Relaxed point defects in BeHgZnTe3 (Imm2)

Each is one defect in a periodic cell, named by the atoms that it adds and removes. Nearby atoms may have rearranged, and its site needn't be the most stable one. Unless it was free, the lattice is the bulk crystal's, which may come from another functional.

One Te vacancy (Be9Hg9Te26Zn9, charge +2), loosely relaxed in r2SCAN+rVV10:
53
Lattice="12.7675 0 0 0 12.7933 0 6.3838 6.3966 9.2968" pbc="T T T"
Be 12.682 4.195 0.035
Be 12.662 8.483 0.002
Be 12.67 12.749 0.017
Te 4.231 2.087 1.307
Te 8.488 2.086 1.294
Te 12.736 2.069 1.302
Te 4.203 6.371 1.304
Te 8.493 6.385 1.305
Te 12.738 6.358 1.329
Te 4.172 10.623 1.263
Te 8.507 10.594 1.281
Te 12.731 10.606 1.318
Zn 6.331 11.038 2.547
Zn 6.349 5.875 2.586
Zn 2.098 2.008 2.836
Zn 10.603 2.003 2.838
Zn 6.366 2.022 2.862
Zn 2.091 6.214 2.866
Zn 10.607 6.233 2.868
Zn 2.084 10.622 2.864
Zn 10.607 10.576 2.872
Te 10.773 4.121 4.349
Te 10.668 8.402 4.33
Te 15.024 8.414 4.289
Te 6.529 4.138 4.425
Te 14.982 4.12 4.368
Te 6.526 12.7 4.441
Te 10.766 12.683 4.359
Te 14.991 12.701 4.38
Hg 4.392 4.414 6.135
Hg 12.928 8.733 6.131
Hg 4.398 13.059 6.142
Hg 8.814 4.45 6.202
Hg 12.954 4.473 6.193
Hg 8.813 13.037 6.216
Hg 12.951 12.982 6.202
Hg 8.979 8.732 6.408
Hg 16.613 8.679 6.475
Te 16.924 6.409 8.018
Te 8.39 6.482 7.993
Te 12.663 6.516 7.994
Te 8.399 10.815 8.039
Te 12.679 10.759 8
Te 16.974 10.849 8.041
Te 8.4 15.044 8.019
Te 12.656 15.037 7.997
Te 16.924 15.041 8.019
Be 10.546 14.884 9.25
Be 14.767 14.881 9.249
Be 10.529 6.385 9.259
Be 10.544 10.617 9.289
Be 14.817 10.637 9.291
Be 14.783 19.151 9.278

One Te vacancy (Be9Hg9Te26Zn9, charge -2), loosely relaxed in r2SCAN+rVV10:
53
Lattice="12.7675 0 0 0 12.7933 0 6.3838 6.3966 9.2968" pbc="T T T"
Te 8.486 2.119 1.219
Te 8.464 6.492 1.155
Te 4.293 10.51 1.157
Te 4.198 2.031 1.263
Te 12.756 2.077 1.251
Te 4.137 6.287 1.345
Te 12.742 6.327 1.3
Te 12.809 10.62 1.289
Te 8.613 10.695 1.336
Zn 6.35 2.043 2.772
Zn 10.584 2.101 2.834
Zn 10.554 6.284 2.825
Zn 6.361 6.365 2.766
Zn 6.39 10.557 2.765
Zn 2.235 10.666 2.846
Zn 2.122 14.792 2.927
Zn 14.803 6.22 2.983
Zn 10.728 10.698 2.954
Te 6.525 4.206 4.256
Te 10.796 8.447 4.324
Te 6.501 8.454 4.332
Te 14.956 8.457 4.348
Te 6.35 12.695 4.293
Te 10.911 4.191 4.354
Te 10.891 12.837 4.447
Te 14.696 4.105 4.524
Te 14.639 12.675 4.455
Hg 4.314 4.489 5.913
Hg 8.812 4.504 6.041
Hg 8.615 12.969 5.976
Hg 16.877 12.997 5.995
Hg 4.403 8.71 6.139
Hg 8.76 8.739 6.149
Hg 12.977 8.604 6.339
Hg 11.702 13.94 7.445
Hg 13.808 16.019 7.411
Te 12.739 6.186 7.819
Te 16.965 6.447 7.918
Te 8.462 6.475 7.943
Te 16.925 10.793 7.942
Te 12.654 10.865 7.921
Te 8.318 15.013 7.877
Te 17.174 15.036 7.899
Te 8.427 10.792 7.958
Be 14.795 6.382 9.206
Be 19.059 10.607 9.238
Be 14.763 10.67 9.204
Be 10.298 14.737 9.237
Be 15.134 15.073 9.175
Be 10.654 19.108 9.181
Be 19.087 19.134 9.227
Be 10.585 10.563 9.253
Be 19.14 14.858 9.288

One Te vacancy (Be9Hg9Te26Zn9, charge -1, atomic moments summing to 0.6 μB), loosely relaxed in r2SCAN+rVV10:
53
Lattice="12.7675 0 0 0 12.7933 0 6.3838 6.3966 9.2968" pbc="T T T"
Te 8.499 2.123 1.243
Te 12.764 2.082 1.236
Te 8.457 6.485 1.155
Te 4.265 10.509 1.176
Te 4.204 2.026 1.269
Te 12.74 6.348 1.268
Te 12.811 10.623 1.265
Te 8.591 10.686 1.327
Te 4.123 6.28 1.354
Zn 6.356 2.039 2.776
Zn 10.62 2.099 2.836
Zn 10.573 6.314 2.81
Zn 6.357 6.367 2.775
Zn 6.374 10.546 2.77
Zn 2.2 10.656 2.867
Zn 10.739 10.693 2.931
Zn 2.113 14.77 2.912
Zn 14.762 6.222 2.989
Te 6.515 4.202 4.255
Te 10.931 4.216 4.345
Te 6.493 8.451 4.337
Te 10.789 8.461 4.316
Te 6.354 12.688 4.282
Te 14.95 8.449 4.353
Te 10.899 12.823 4.44
Te 14.724 4.082 4.512
Te 14.618 12.679 4.468
Hg 4.342 4.513 5.942
Hg 8.807 4.507 6.025
Hg 8.618 12.939 5.968
Hg 4.124 12.971 5.976
Hg 4.403 8.719 6.14
Hg 8.753 8.729 6.144
Hg 12.965 8.608 6.318
Hg 13.758 16.085 7.427
Hg 11.793 13.895 7.504
Te 8.352 15.014 7.848
Te 12.741 6.21 7.862
Te 8.466 6.469 7.931
Te 16.961 6.468 7.923
Te 8.425 10.786 7.947
Te 12.639 10.849 7.942
Te 16.922 10.797 7.938
Te 17.141 15.035 7.861
Be 6.332 6.347 9.215
Be 14.817 6.389 9.225
Be 19.064 10.617 9.224
Be 14.775 10.667 9.204
Be 15.141 15.057 9.203
Be 10.634 19.095 9.194
Be 10.561 10.562 9.26
Be 10.297 14.743 9.265
Be 6.382 14.879 9.266

One Hg vacancy (Be9Hg8Te27Zn9, charge -2), loosely relaxed in r2SCAN+rVV10:
53
Lattice="12.7675 0 0 0 12.7933 0 6.3838 6.3966 9.2968" pbc="T T T"
Be 4.214 4.191 0.014
Te 8.453 10.587 1.241
Te 4.199 2.053 1.345
Te 8.468 2.067 1.297
Te 12.747 2.086 1.288
Te 4.224 6.364 1.329
Te 8.498 6.352 1.327
Te 12.757 6.359 1.299
Te 4.217 10.622 1.301
Te 12.752 10.611 1.284
Zn 6.355 10.604 2.839
Zn 10.561 10.658 2.821
Zn 6.349 2.006 2.87
Zn 2.103 6.326 2.897
Zn 6.358 6.307 2.872
Zn 10.627 6.308 2.879
Zn 2.127 10.747 2.923
Zn 2.086 14.724 2.946
Zn 10.594 14.757 2.862
Te 10.792 4.143 4.339
Te 10.77 8.479 4.328
Te 6.486 4.16 4.375
Te 14.938 4.166 4.376
Te 6.486 8.453 4.37
Te 14.97 8.492 4.357
Te 6.466 12.691 4.414
Te 10.918 12.684 4.385
Te 14.585 12.724 4.587
Hg 4.167 12.99 5.965
Hg 8.835 13.005 6.096
Hg 4.388 4.405 6.172
Hg 8.756 4.436 6.165
Hg 4.408 8.757 6.18
Hg 8.741 8.754 6.172
Hg 12.97 8.864 6.246
Hg 12.969 16.984 6.38
Te 12.683 14.685 7.842
Te 12.662 6.487 7.94
Te 8.426 6.496 7.983
Te 16.917 6.488 7.984
Te 8.444 10.785 8.013
Te 16.906 10.795 8.009
Te 12.655 10.91 8.01
Te 8.456 15 7.985
Te 16.929 14.962 7.967
Be 14.728 14.849 9.206
Be 10.656 14.905 9.237
Be 19.071 14.884 9.245
Be 14.741 10.611 9.284
Be 19.058 10.617 9.265
Be 10.57 19.144 9.281
Be 14.762 19.138 9.256
Be 19.052 19.141 9.269

One Hg vacancy (Be9Hg8Te27Zn9, charge -1, atomic moments summing to 0.6 μB), relaxed in r2SCAN+rVV10:
53
Lattice="12.7675 0 0 0 12.7933 0 6.3838 6.3966 9.2968" pbc="T T T"
Be 4.189 4.218 0.028
Te 8.455 10.593 1.24
Te 8.464 2.077 1.294
Te 12.752 2.088 1.276
Te 8.5 6.358 1.342
Te 12.756 6.358 1.3
Te 4.224 10.628 1.3
Te 12.756 10.606 1.267
Te 4.204 2.07 1.351
Te 4.223 6.368 1.352
Zn 10.613 1.997 2.841
Zn 6.36 10.598 2.842
Zn 10.583 10.624 2.805
Zn 6.353 2.032 2.878
Zn 2.091 6.331 2.904
Zn 6.362 6.311 2.885
Zn 10.639 6.309 2.881
Zn 2.117 10.732 2.906
Zn 2.076 14.734 2.941
Te 10.773 4.145 4.346
Te 10.766 8.47 4.339
Te 6.488 4.168 4.386
Te 14.94 4.164 4.378
Te 6.492 8.457 4.375
Te 14.975 8.493 4.362
Te 6.449 12.698 4.406
Te 10.904 12.684 4.353
Te 14.553 12.716 4.563
Hg 4.161 12.973 5.99
Hg 8.824 12.992 6.102
Hg 4.388 4.404 6.17
Hg 8.741 4.439 6.172
Hg 4.417 8.744 6.177
Hg 8.734 8.747 6.173
Hg 12.964 8.841 6.236
Hg 12.952 16.98 6.349
Te 12.667 6.468 7.948
Te 12.685 14.668 7.873
Te 8.431 6.5 7.979
Te 16.924 6.488 7.974
Te 8.439 10.781 8.005
Te 16.912 10.781 8.002
Te 12.652 10.89 8.023
Te 8.46 15.003 7.978
Te 16.933 14.966 7.961
Be 14.75 14.844 9.217
Be 19.08 14.875 9.24
Be 14.77 10.639 9.29
Be 19.064 10.627 9.266
Be 10.643 14.894 9.255
Be 14.785 19.148 9.251
Be 19.059 19.142 9.258
Be 10.563 19.158 9.285

One Zn vacancy (Be9Hg9Te27Zn8, charge -2), loosely relaxed in r2SCAN+rVV10:
53
Lattice="12.7675 0 0 0 12.7933 0 6.3838 6.3966 9.2968" pbc="T T T"
Be 4.125 4.279 0.013
Be 8.402 8.422 0.035
Be 8.434 12.753 0.002
Be 8.378 4.284 0.066
Te 4.242 2.091 1.324
Te 8.465 2.089 1.341
Te 12.732 2.086 1.311
Te 12.724 6.345 1.312
Te 4.301 6.361 1.312
Te 4.235 10.596 1.298
Te 8.476 10.605 1.319
Te 12.733 10.612 1.306
Te 8.363 6.371 1.402
Zn 2.158 6.312 2.781
Zn 10.543 6.324 2.811
Zn 2.099 2.062 2.865
Zn 10.606 2.078 2.883
Zn 6.354 10.406 2.919
Zn 2.104 10.538 2.856
Zn 10.606 10.546 2.877
Zn 6.354 14.831 2.976
Te 6.452 4.273 4.234
Te 6.449 8.123 4.161
Te 10.731 4.203 4.393
Te 15.028 4.189 4.362
Te 10.73 8.43 4.402
Te 15.044 8.419 4.367
Te 6.476 12.604 4.366
Te 10.737 12.703 4.372
Te 15.001 12.691 4.359
Hg 8.439 8.764 6.008
Hg 8.515 4.439 6.096
Hg 4.702 8.853 6.113
Hg 4.583 4.448 6.196
Hg 12.977 4.467 6.169
Hg 12.994 8.769 6.158
Hg 4.469 12.979 6.213
Hg 8.676 12.966 6.201
Hg 12.97 12.994 6.2
Te 8.422 6.499 7.98
Te 12.681 6.508 8.009
Te 16.93 6.522 7.992
Te 8.392 10.717 7.981
Te 12.654 10.77 8.017
Te 16.886 10.751 8.028
Te 8.379 15.034 7.991
Te 12.656 15.04 8.012
Te 16.903 15.029 8.015
Be 19.035 10.631 9.281
Be 10.495 14.812 9.292
Be 19.034 14.862 9.286
Be 10.539 19.149 9.29
Be 19.059 19.147 9.264

One Zn vacancy (Be9Hg9Te27Zn8, charge -1, atomic moments summing to 0.7 μB), loosely relaxed in r2SCAN+rVV10:
53
Lattice="12.7675 0 0 0 12.7933 0 6.3838 6.3966 9.2968" pbc="T T T"
Be 4.153 4.256 0
Be 8.42 8.435 0.038
Be 8.442 12.756 0.002
Be 8.386 4.281 0.063
Te 4.235 2.087 1.318
Te 8.463 2.09 1.336
Te 12.73 2.092 1.31
Te 4.277 6.36 1.305
Te 12.729 6.355 1.318
Te 4.237 10.614 1.307
Te 8.479 10.609 1.32
Te 12.737 10.62 1.311
Te 8.353 6.373 1.402
Zn 2.15 6.329 2.811
Zn 10.544 6.341 2.814
Zn 2.096 2.064 2.863
Zn 10.601 2.078 2.876
Zn 6.365 10.414 2.917
Zn 2.104 10.554 2.861
Zn 10.609 10.558 2.875
Zn 6.348 14.821 2.95
Te 6.415 8.109 4.139
Te 6.446 4.243 4.259
Te 10.714 4.208 4.384
Te 15.011 4.192 4.365
Te 10.708 8.437 4.403
Te 15.03 8.436 4.377
Te 6.466 12.609 4.368
Te 10.739 12.71 4.369
Te 15.002 12.702 4.362
Hg 8.418 8.731 6.009
Hg 8.542 4.416 6.124
Hg 4.699 8.851 6.117
Hg 4.554 4.442 6.202
Hg 12.958 4.47 6.168
Hg 12.975 8.749 6.162
Hg 8.669 12.939 6.184
Hg 4.453 12.97 6.212
Hg 12.962 12.989 6.192
Te 8.415 6.483 7.976
Te 12.685 6.506 8.005
Te 16.93 6.523 7.988
Te 8.405 10.705 7.976
Te 16.895 10.748 8.029
Te 12.667 10.764 8.006
Te 8.404 15.002 8
Te 12.678 15.043 8.004
Te 16.917 15.025 8.017
Be 19.049 10.636 9.284
Be 10.549 14.861 9.295
Be 19.049 14.88 9.294
Be 19.053 19.149 9.269
Be 10.552 19.157 9.281

One Be vacancy (Be8Hg9Te27Zn9, charge -2), relaxed in r2SCAN+rVV10:
53
Lattice="12.7675 0 0 0 12.7933 0 6.3838 6.3966 9.2968" pbc="T T T"
Be 12.685 4.237 0.027
Be 12.67 8.441 0.052
Te 12.768 2.115 1.202
Te 12.751 10.538 1.245
Te 4.221 2.108 1.309
Te 8.452 2.09 1.286
Te 12.735 6.329 1.321
Te 4.233 6.353 1.326
Te 8.46 6.353 1.32
Te 4.22 10.608 1.31
Te 8.448 10.615 1.287
Zn 10.683 2.011 2.733
Zn 2.018 2.081 2.809
Zn 2.023 10.491 2.818
Zn 10.661 10.524 2.768
Zn 6.343 2.096 2.875
Zn 2.084 6.282 2.878
Zn 6.348 6.33 2.926
Zn 10.61 6.285 2.873
Zn 6.344 10.553 2.882
Te 10.727 4.106 4.322
Te 10.757 12.673 4.286
Te 14.996 12.684 4.292
Te 15.041 4.149 4.384
Te 6.514 4.19 4.428
Te 10.689 8.432 4.365
Te 15.014 8.41 4.385
Te 6.488 8.454 4.447
Te 6.492 12.719 4.358
Hg 12.941 4.478 6.129
Hg 12.922 8.727 6.141
Hg 12.967 13.011 6.122
Hg 4.478 4.599 6.25
Hg 8.849 4.647 6.249
Hg 4.416 13.01 6.162
Hg 8.768 13.028 6.16
Hg 4.411 8.575 6.299
Hg 8.776 8.529 6.355
Te 12.566 6.498 7.969
Te 8.43 10.788 7.971
Te 12.669 10.778 7.983
Te 16.929 10.781 7.993
Te 8.408 15.034 8.001
Te 12.658 15.024 7.986
Te 16.924 15.031 8.009
Te 16.817 6.5 8.121
Te 8.289 6.481 8.161
Be 10.47 6.366 9.248
Be 14.684 6.361 9.197
Be 10.531 10.633 9.275
Be 14.805 10.629 9.272
Be 10.52 14.877 9.283
Be 14.795 14.878 9.276

One interstitial Te atom (Be9Hg9Te28Zn9, charge -2), relaxed in r2SCAN+rVV10:
55
Lattice="12.7675 0 0 0 12.7933 0 6.3838 6.3966 9.2968" pbc="T T T"
Be 4.102 8.548 0.04
Be 8.403 8.491 0.01
Be 12.655 8.491 0.017
Be 8.396 4.225 0.071
Be 12.424 12.76 0.207
Be 8.811 12.707 0.276
Te 4.172 6.383 1.145
Te 4.122 10.746 1.174
Te 12.746 6.296 1.253
Te 8.476 6.371 1.333
Te 12.722 10.662 1.306
Te 4.138 1.979 1.387
Te 8.521 10.571 1.426
Te 8.563 2.156 1.467
Te 12.61 2.162 1.461
Zn 6.205 6.32 2.724
Zn 6.224 10.754 2.736
Zn 2.148 6.312 2.774
Zn 6.321 2.035 2.871
Zn 2.022 2.076 2.926
Zn 10.624 6.409 2.851
Zn 2.08 10.601 2.854
Zn 10.624 10.762 2.873
Zn 10.578 2.317 3.165
Te 11.314 8.616 3.933
Te 6.381 8.513 4.161
Te 6.437 4.23 4.304
Te 15.06 8.429 4.342
Te 14.959 4.229 4.385
Te 6.543 12.728 4.405
Te 14.95 12.706 4.417
Te 10.67 12.832 4.468
Te 10.665 4.438 4.642
Hg 8.845 8.666 5.292
Hg 4.434 4.511 6.193
Hg 4.533 8.816 6.188
Hg 4.45 13.033 6.163
Hg 12.907 12.932 6.268
Hg 13.056 4.637 6.352
Hg 8.466 4.719 6.38
Hg 8.765 12.786 6.516
Hg 13.491 8.561 6.591
Te 10.694 7.508 7.041
Te 8.258 10.398 7.787
Te 16.96 6.561 8.039
Te 16.894 10.805 8.035
Te 8.361 15.078 7.998
Te 12.66 15.051 8.027
Te 16.911 15.058 8.021
Te 12.644 10.743 8.114
Te 7.835 6.724 8.155
Te 13.213 6.391 8.451
Be 10.481 9.478 8.489
Be 10.029 6.489 9.169
Be 19.061 10.604 9.267

One interstitial Te atom (Be9Hg9Te28Zn9, charge -1, atomic moments summing to 0.6 μB), loosely relaxed in r2SCAN+rVV10:
55
Lattice="12.7675 0 0 0 12.7933 0 6.3838 6.3966 9.2968" pbc="T T T"
Be 4.098 8.532 0.026
Be 12.635 8.475 0.02
Be 8.419 4.256 0.096
Be 12.45 12.723 0.212
Be 8.748 12.775 0.263
Te 4.176 6.374 1.146
Te 4.108 10.707 1.199
Te 12.742 6.294 1.255
Te 8.478 6.4 1.347
Te 4.179 1.965 1.36
Te 12.628 2.136 1.447
Te 8.477 10.61 1.39
Te 12.683 10.606 1.36
Te 8.553 2.171 1.462
Zn 6.213 6.3 2.727
Zn 6.214 10.755 2.747
Zn 2.144 6.27 2.755
Zn 10.621 6.425 2.843
Zn 2.043 2.043 2.894
Zn 6.334 2.044 2.888
Zn 2.065 10.564 2.876
Zn 10.528 10.848 2.874
Zn 10.592 2.313 3.126
Te 11.155 8.674 3.964
Te 6.33 8.511 4.147
Te 6.455 4.233 4.327
Te 15.046 8.379 4.331
Te 15.007 4.191 4.358
Te 6.525 12.727 4.414
Te 14.969 12.683 4.402
Te 10.68 12.866 4.483
Te 10.689 4.442 4.596
Hg 8.667 8.718 5.466
Hg 4.445 4.503 6.204
Hg 4.5 8.799 6.192
Hg 12.945 12.947 6.248
Hg 4.437 13.032 6.177
Hg 13.065 4.557 6.275
Hg 8.529 4.666 6.359
Hg 8.726 12.83 6.462
Hg 13.63 8.669 6.646
Te 10.809 7.624 6.919
Te 8.3 10.48 7.843
Te 16.954 6.55 8.047
Te 16.897 10.792 8.034
Te 12.649 15.047 8.013
Te 8.345 15.066 8.016
Te 16.9 15.061 8.023
Te 12.664 10.778 8.15
Te 7.932 6.616 8.192
Te 13.117 6.33 8.389
Be 10.523 9.518 8.497
Be 10.159 6.448 9.182
Be 19.046 10.581 9.276
Be 14.777 14.899 9.294

One interstitial Hg atom (Be9Hg10Te27Zn9, charge +2), loosely relaxed in r2SCAN+rVV10:
55
Lattice="12.7675 0 0 0 12.7933 0 6.3838 6.3966 9.2968" pbc="T T T"
Be 8.4 12.698 0.02
Te 4.212 2.092 1.247
Te 12.741 2.08 1.244
Te 4.152 6.365 1.181
Te 12.788 6.384 1.212
Te 4.179 10.646 1.207
Te 12.77 10.624 1.237
Te 8.484 2.042 1.286
Te 8.46 6.357 1.254
Te 8.476 10.564 1.338
Zn 6.198 6.197 2.726
Zn 10.699 6.195 2.745
Zn 2.09 2.024 2.798
Zn 6.33 2.008 2.802
Zn 10.626 1.996 2.804
Zn 2.097 6.282 2.83
Zn 2.098 10.597 2.82
Zn 6.249 10.613 2.777
Zn 10.674 10.593 2.813
Hg 8.485 7.925 3.892
Te 10.791 4.135 4.3
Te 6.516 4.157 4.288
Te 15.018 4.153 4.3
Te 5.904 8.412 4.254
Te 11.109 8.404 4.343
Te 15.013 8.436 4.325
Te 6.512 12.681 4.319
Te 10.806 12.683 4.335
Te 15.021 12.703 4.32
Hg 4.47 4.438 6.083
Hg 8.748 4.505 6.076
Hg 13.011 4.451 6.128
Hg 13.02 13.03 6.15
Hg 4.47 13.1 6.083
Hg 8.745 13.107 6.065
Hg 13.376 8.698 6.498
Hg 17.024 8.683 6.536
Hg 9.33 8.822 6.551
Te 8.426 6.522 7.913
Te 8.392 15.088 7.905
Te 12.693 6.434 8.009
Te 16.907 6.367 8.026
Te 12.657 10.827 8.032
Te 8.362 10.881 7.97
Te 16.887 10.91 8.046
Te 12.656 15.05 7.958
Te 16.907 15.057 7.964
Be 10.512 6.374 9.234
Be 19.065 6.369 9.247
Be 10.507 14.917 9.186
Be 14.779 14.903 9.224
Be 19.048 14.917 9.196
Be 14.774 10.542 9.285
Be 10.475 10.622 9.257
Be 19.021 10.592 9.264

One interstitial Hg atom (Be9Hg10Te27Zn9, charge +1, atomic moments summing to 0.6 μB), relaxed in r2SCAN+rVV10:
55
Lattice="12.7675 0 0 0 12.7933 0 6.3838 6.3966 9.2968" pbc="T T T"
Te 8.432 6.273 1.224
Te 4.177 6.352 1.238
Te 4.176 10.617 1.233
Te 8.433 10.69 1.22
Te 4.205 2.082 1.277
Te 8.474 2.074 1.291
Te 12.727 2.073 1.273
Te 12.762 6.359 1.263
Te 12.749 10.596 1.257
Zn 2.079 2.02 2.827
Zn 6.329 2.027 2.825
Zn 10.61 2.008 2.832
Zn 2.093 6.282 2.846
Zn 6.249 6.301 2.826
Zn 10.652 6.263 2.816
Zn 10.659 10.543 2.827
Zn 2.092 10.568 2.836
Zn 6.246 10.557 2.818
Hg 8.75 8.467 3.207
Te 10.735 4.148 4.331
Te 14.981 4.149 4.334
Te 6.479 4.167 4.317
Te 15.139 8.424 4.318
Te 6.486 12.68 4.315
Te 10.732 12.662 4.335
Te 14.99 12.686 4.337
Te 6.266 8.427 4.422
Te 11.247 8.38 4.481
Hg 4.428 4.419 6.122
Hg 8.682 4.47 6.129
Hg 12.943 4.472 6.143
Hg 8.691 12.992 6.141
Hg 12.948 12.993 6.14
Hg 4.447 13.059 6.1
Hg 9.174 8.715 6.329
Hg 13.399 8.716 6.421
Hg 17.127 8.697 6.442
Te 8.377 15.037 7.937
Te 12.62 15.033 7.95
Te 16.916 6.414 8.012
Te 8.411 6.497 7.963
Te 12.669 6.488 7.997
Te 8.389 10.765 7.972
Te 12.657 10.798 8.022
Te 16.912 10.867 8.039
Te 16.891 15.028 7.984
Be 14.767 6.428 9.228
Be 10.493 14.883 9.222
Be 14.743 14.883 9.219
Be 19.036 14.877 9.232
Be 14.772 10.528 9.252
Be 10.499 10.604 9.27
Be 19.035 10.599 9.276
Be 19.054 19.144 9.269
Be 10.511 19.158 9.261

Te in place of one Hg atom (Be9Hg8Te28Zn9, charge +2), relaxed in r2SCAN+rVV10:
54
Lattice="12.7675 0 0 0 12.7933 0 6.3838 6.3966 9.2968" pbc="T T T"
Be 12.679 8.492 0.014
Be 4.122 4.213 0.056
Be 8.53 4.225 0.079
Te 4.202 2.042 1.336
Te 8.431 2.059 1.295
Te 12.748 2.115 1.26
Te 4.244 6.339 1.321
Te 8.52 6.349 1.344
Te 12.758 6.374 1.315
Te 4.214 10.595 1.296
Te 8.425 10.571 1.258
Te 12.732 10.641 1.301
Zn 10.602 2.237 2.724
Zn 2.038 2.123 2.84
Zn 10.583 10.523 2.785
Zn 6.323 2.036 2.883
Zn 2.102 6.327 2.857
Zn 6.373 6.283 2.871
Zn 10.655 6.369 2.884
Zn 6.336 10.517 2.858
Zn 2.053 10.554 2.869
Te 10.453 12.827 4.09
Te 6.4 12.664 4.347
Te 6.512 4.149 4.368
Te 10.734 4.223 4.367
Te 15.075 4.193 4.361
Te 6.504 8.409 4.369
Te 15.031 8.449 4.379
Te 10.753 8.496 4.397
Te 14.98 12.769 4.45
Hg 12.984 4.556 6.056
Te 12.641 12.697 6.12
Hg 4.52 4.511 6.198
Hg 8.698 4.483 6.194
Hg 12.974 8.627 6.178
Hg 4.485 8.709 6.194
Hg 8.681 8.708 6.194
Hg 8.589 12.991 6.181
Hg 4.573 12.975 6.353
Te 12.709 14.988 7.942
Te 12.642 6.44 8.003
Te 8.396 6.508 8.01
Te 16.905 6.509 8.019
Te 16.97 10.734 8.033
Te 8.456 10.778 7.993
Te 8.404 15.04 7.998
Te 16.946 15.077 8.026
Te 12.769 10.542 8.211
Be 19.102 10.662 9.285
Be 10.485 14.815 9.287
Be 14.861 14.805 9.288
Be 10.505 19.125 9.28
Be 14.78 19.115 9.26
Be 19.036 19.158 9.275

Te in place of one Hg atom (Be9Hg8Te28Zn9, charge +1, atomic moments summing to 0.6 μB), loosely relaxed in r2SCAN+rVV10:
54
Lattice="12.7675 0 0 0 12.7933 0 6.3838 6.3966 9.2968" pbc="T T T"
Be 4.152 4.226 0.068
Be 8.506 4.253 0.112
Te 8.414 10.562 1.243
Te 4.201 2.06 1.334
Te 8.429 2.083 1.31
Te 12.751 2.14 1.253
Te 12.763 6.392 1.313
Te 4.226 10.589 1.278
Te 12.74 10.647 1.289
Te 4.229 6.347 1.364
Te 8.543 6.366 1.395
Zn 10.602 2.329 2.719
Zn 10.558 10.528 2.742
Zn 2.054 2.166 2.838
Zn 6.333 10.521 2.849
Zn 2.104 10.551 2.826
Zn 6.315 2.046 2.89
Zn 2.086 6.342 2.898
Zn 6.374 6.288 2.886
Zn 10.683 6.408 2.931
Te 10.384 12.857 3.986
Te 15.021 12.756 4.325
Te 6.507 4.154 4.389
Te 15.001 4.212 4.408
Te 10.806 4.255 4.407
Te 6.502 8.423 4.385
Te 15.001 8.475 4.4
Te 10.808 8.553 4.416
Te 6.376 12.666 4.358
Te 12.589 12.349 5.698
Hg 4.473 4.503 6.188
Hg 8.726 4.479 6.181
Hg 4.463 8.727 6.194
Hg 8.707 8.715 6.185
Hg 8.593 13.003 6.167
Hg 13.02 8.664 6.302
Hg 4.512 12.991 6.338
Hg 13.007 17.058 6.301
Te 12.65 6.411 8.005
Te 8.409 6.512 8.005
Te 16.903 6.515 8.021
Te 8.473 10.792 7.989
Te 16.954 10.752 8.042
Te 12.688 14.831 7.989
Te 8.431 15.045 7.995
Te 16.92 15.078 8.035
Te 12.766 10.645 8.245
Be 19.042 6.377 9.268
Be 19.107 10.682 9.27
Be 10.553 14.832 9.281
Be 14.789 14.802 9.285
Be 19.068 14.902 9.286
Be 10.527 19.133 9.289
Be 14.769 19.124 9.274

Te in place of one Zn atom (Be9Hg9Te28Zn8, charge +2), relaxed in r2SCAN+rVV10:
54
Lattice="12.7675 0 0 0 12.7933 0 6.3838 6.3966 9.2968" pbc="T T T"
Be 4.156 0.01 0.004
Be 12.636 12.749 0.008
Te 4.008 6.459 1.052
Te 8.497 6.316 1.242
Te 8.46 2.043 1.308
Te 4.234 2.135 1.321
Te 12.728 2.087 1.306
Te 12.677 6.346 1.296
Te 8.468 10.621 1.276
Te 12.713 10.607 1.286
Te 4.17 10.65 1.255
Zn 6.299 10.659 2.721
Zn 2.089 2.035 2.848
Zn 10.594 1.996 2.839
Zn 2.035 6.321 2.834
Zn 2.065 10.6 2.836
Zn 10.588 10.572 2.832
Zn 6.341 1.974 2.864
Zn 10.615 6.263 2.923
Te 6.232 6.237 3.08
Te 10.821 4.119 4.348
Te 15.089 4.192 4.311
Te 10.749 8.43 4.331
Te 14.987 8.448 4.322
Te 10.753 12.674 4.345
Te 6.477 12.636 4.392
Te 14.991 12.704 4.351
Te 6.569 8.676 4.482
Te 6.72 3.781 4.738
Hg 13.071 4.506 6.146
Hg 8.74 13.003 6.147
Hg 4.458 4.413 6.196
Hg 4.319 8.654 6.2
Hg 12.972 8.699 6.181
Hg 4.41 12.993 6.164
Hg 12.959 13.006 6.161
Hg 8.945 8.716 6.339
Hg 9.041 4.504 6.361
Te 12.636 15.065 7.945
Te 12.649 6.5 7.988
Te 16.913 6.469 7.995
Te 8.354 10.798 8
Te 12.626 10.775 7.965
Te 16.874 10.759 8.012
Te 8.344 15.014 7.966
Te 16.857 14.985 8.031
Te 8.404 6.521 8.058
Be 14.712 10.499 9.244
Be 10.506 10.598 9.23
Be 14.707 14.941 9.245
Be 10.492 14.999 9.161
Be 19.002 10.596 9.295
Be 18.994 14.881 9.292
Be 14.764 19.143 9.251
